Relaxed crystal structures

TaW3Bi (P4/nmm), relaxed in r2SCAN+rVV10:
{"group": "P4/nmm", "origin": 2, "cell": {"a": 3.202, "c": 18.772}, "sites": [["W", "2c", 0.25, 0.25, 0.0411], ["W", "2c", 0.25, 0.25, 0.8744], ["W", "2c", 0.25, 0.25, 0.208], ["Ta", "2c", 0.25, 0.25, 0.7084], ["Bi", "2c", 0.25, 0.25, 0.405]]}

NaHfTa4Bi (P4/nmm), relaxed in r2SCAN+rVV10:
{"group": "P4/nmm", "origin": 2, "cell": {"a": 3.354, "c": 27.012}, "sites": [["Ta", "2c", 0.25, 0.25, 0.0293], ["Ta", "2c", 0.25, 0.25, 0.9106], ["Ta", "2c", 0.25, 0.25, 0.1501], ["Ta", "2c", 0.25, 0.25, 0.7928], ["Hf", "2c", 0.25, 0.25, 0.2712], ["Bi", "2c", 0.25, 0.25, 0.6497], ["Na", "2c", 0.25, 0.25, 0.4433]]}

NaNi7Bi (P4/nmm), relaxed in r2SCAN+rVV10:
{"group": "P4/nmm", "origin": 2, "cell": {"a": 3.486, "c": 22.077}, "sites": [["Ni", "2c", 0.25, 0.25, -0.0002], ["Ni", "4f", 0.75, 0.25, 0.0781], ["Ni", "2c", 0.25, 0.25, 0.1563], ["Ni", "2c", 0.25, 0.25, 0.8446], ["Ni", "4f", 0.75, 0.25, 0.2335], ["Bi", "2c", 0.25, 0.25, 0.3244], ["Na", "2c", 0.25, 0.25, 0.5679]]}

Na (Fm-3m), relaxed in r2SCAN+rVV10:
{"group": "Fm-3m", "cell": {"a": 5.306}, "sites": [["Na", "4a", 0, 0, 0]]}

RbHf2Ta5Bi (P4/nmm), no spin, relaxed in r2SCAN+rVV10:
{"group": "P4/nmm", "origin": 2, "cell": {"a": 4.709, "c": 19.4}, "sites": [["Ta", "2c", 0.25, 0.25, 0], ["Ta", "4f", 0.75, 0.25, 0.0851], ["Ta", "2c", 0.25, 0.25, 0.1659], ["Ta", "2c", 0.25, 0.25, 0.8336], ["Hf", "4f", 0.75, 0.25, 0.255], ["Bi", "2c", 0.25, 0.25, 0.3566], ["Rb", "2c", 0.25, 0.25, 0.5665]]}

CsHf2Ta5Bi (P4/nmm), relaxed in r2SCAN+rVV10:
{"group": "P4/nmm", "origin": 2, "cell": {"a": 4.706, "c": 19.861}, "sites": [["Ta", "2c", 0.25, 0.25, 0], ["Ta", "4f", 0.75, 0.25, 0.0831], ["Ta", "2c", 0.25, 0.25, 0.1622], ["Ta", "2c", 0.25, 0.25, 0.8374], ["Hf", "4f", 0.75, 0.25, 0.2494], ["Bi", "2c", 0.25, 0.25, 0.3488], ["Cs", "2c", 0.25, 0.25, 0.5639]]}

CsTi2W5Bi (P4/nmm), relaxed in r2SCAN+rVV10:
{"group": "P4/nmm", "origin": 2, "cell": {"a": 4.487, "c": 19.674}, "sites": [["W", "2c", 0.25, 0.25, 0.0005], ["W", "4f", 0.75, 0.25, 0.0803], ["W", "2c", 0.25, 0.25, 0.1601], ["W", "2c", 0.25, 0.25, 0.8411], ["Ti", "4f", 0.75, 0.25, 0.2375], ["Bi", "2c", 0.25, 0.25, 0.3312], ["Cs", "2c", 0.25, 0.25, 0.5722]]}

RbTi2W5Bi (P4/nmm), relaxed in r2SCAN+rVV10:
{"group": "P4/nmm", "origin": 2, "cell": {"a": 4.492, "c": 19.174}, "sites": [["W", "2c", 0.25, 0.25, 0.0006], ["W", "4f", 0.75, 0.25, 0.0823], ["W", "2c", 0.25, 0.25, 0.1641], ["W", "2c", 0.25, 0.25, 0.8371], ["Ti", "4f", 0.75, 0.25, 0.2432], ["Bi", "2c", 0.25, 0.25, 0.3389], ["Rb", "2c", 0.25, 0.25, 0.5745]]}

KTi2W5Bi (P4/nmm), relaxed in r2SCAN+rVV10:
{"group": "P4/nmm", "origin": 2, "cell": {"a": 4.496, "c": 18.321}, "sites": [["W", "2c", 0.25, 0.25, 0.0006], ["W", "4f", 0.75, 0.25, 0.0861], ["W", "2c", 0.25, 0.25, 0.1716], ["W", "2c", 0.25, 0.25, 0.8294], ["Ti", "4f", 0.75, 0.25, 0.254], ["Bi", "2c", 0.25, 0.25, 0.3542], ["K", "2c", 0.25, 0.25, 0.5699]]}

RbKTi4W10Bi2 (P4mm), no spin, relaxed in r2SCAN+rVV10:
{"group": "P4mm", "cell": {"a": 4.494, "c": 18.803}, "sites": [["W", "1a", 0, 0, 0.0006], ["W", "1b", 0.5, 0.5, 0.9995], ["W", "2c", 0.5, 0, 0.0839], ["W", "2c", 0.5, 0, 0.9161], ["W", "1a", 0, 0, 0.1672], ["W", "1b", 0.5, 0.5, 0.8328], ["W", "1a", 0, 0, 0.8339], ["W", "1b", 0.5, 0.5, 0.1663], ["Ti", "2c", 0.5, 0, 0.2476], ["Ti", "2c", 0.5, 0, 0.7523], ["Bi", "1a", 0, 0, 0.3456], ["Bi", "1b", 0.5, 0.5, 0.6554], ["K", "1b", 0.5, 0.5, 0.4187], ["Rb", "1a", 0, 0, 0.566]]}

RbKTi4W10Bi2 (P4mm), relaxed in r2SCAN+rVV10:
{"group": "P4mm", "cell": {"a": 4.495, "c": 18.789}, "sites": [["W", "1a", 0, 0, 0.0006], ["W", "1b", 0.5, 0.5, 0.9995], ["W", "2c", 0.5, 0, 0.084], ["W", "2c", 0.5, 0, 0.9161], ["W", "1a", 0, 0, 0.1674], ["W", "1b", 0.5, 0.5, 0.8326], ["W", "1a", 0, 0, 0.8338], ["W", "1b", 0.5, 0.5, 0.1664], ["Ti", "2c", 0.5, 0, 0.2478], ["Ti", "2c", 0.5, 0, 0.7521], ["Bi", "1a", 0, 0, 0.3458], ["Bi", "1b", 0.5, 0.5, 0.6552], ["K", "1b", 0.5, 0.5, 0.4189], ["Rb", "1a", 0, 0, 0.5658]]}

RbKTi4W10Bi2 (P4/nmm), relaxed in r2SCAN+rVV10:
{"group": "P4/nmm", "origin": 2, "cell": {"a": 4.476, "c": 37.791}, "sites": [["Ti", "2a", 0.75, 0.25, 0], ["W", "2c", 0.25, 0.25, 0.0426], ["W", "2c", 0.25, 0.25, 0.9576], ["W", "4f", 0.75, 0.25, 0.0833], ["W", "2c", 0.25, 0.25, 0.1252], ["W", "2c", 0.25, 0.25, 0.875], ["W", "4f", 0.75, 0.25, 0.1671], ["W", "2c", 0.25, 0.25, 0.2082], ["W", "2c", 0.25, 0.25, 0.7918], ["Ti", "4f", 0.75, 0.25, 0.2493], ["Bi", "2c", 0.25, 0.25, 0.2987], ["Rb", "2c", 0.25, 0.25, 0.6571], ["K", "2c", 0.25, 0.25, 0.4141], ["Bi", "2c", 0.25, 0.25, 0.5498], ["Ti", "2b", 0.75, 0.25, 0.5]]}
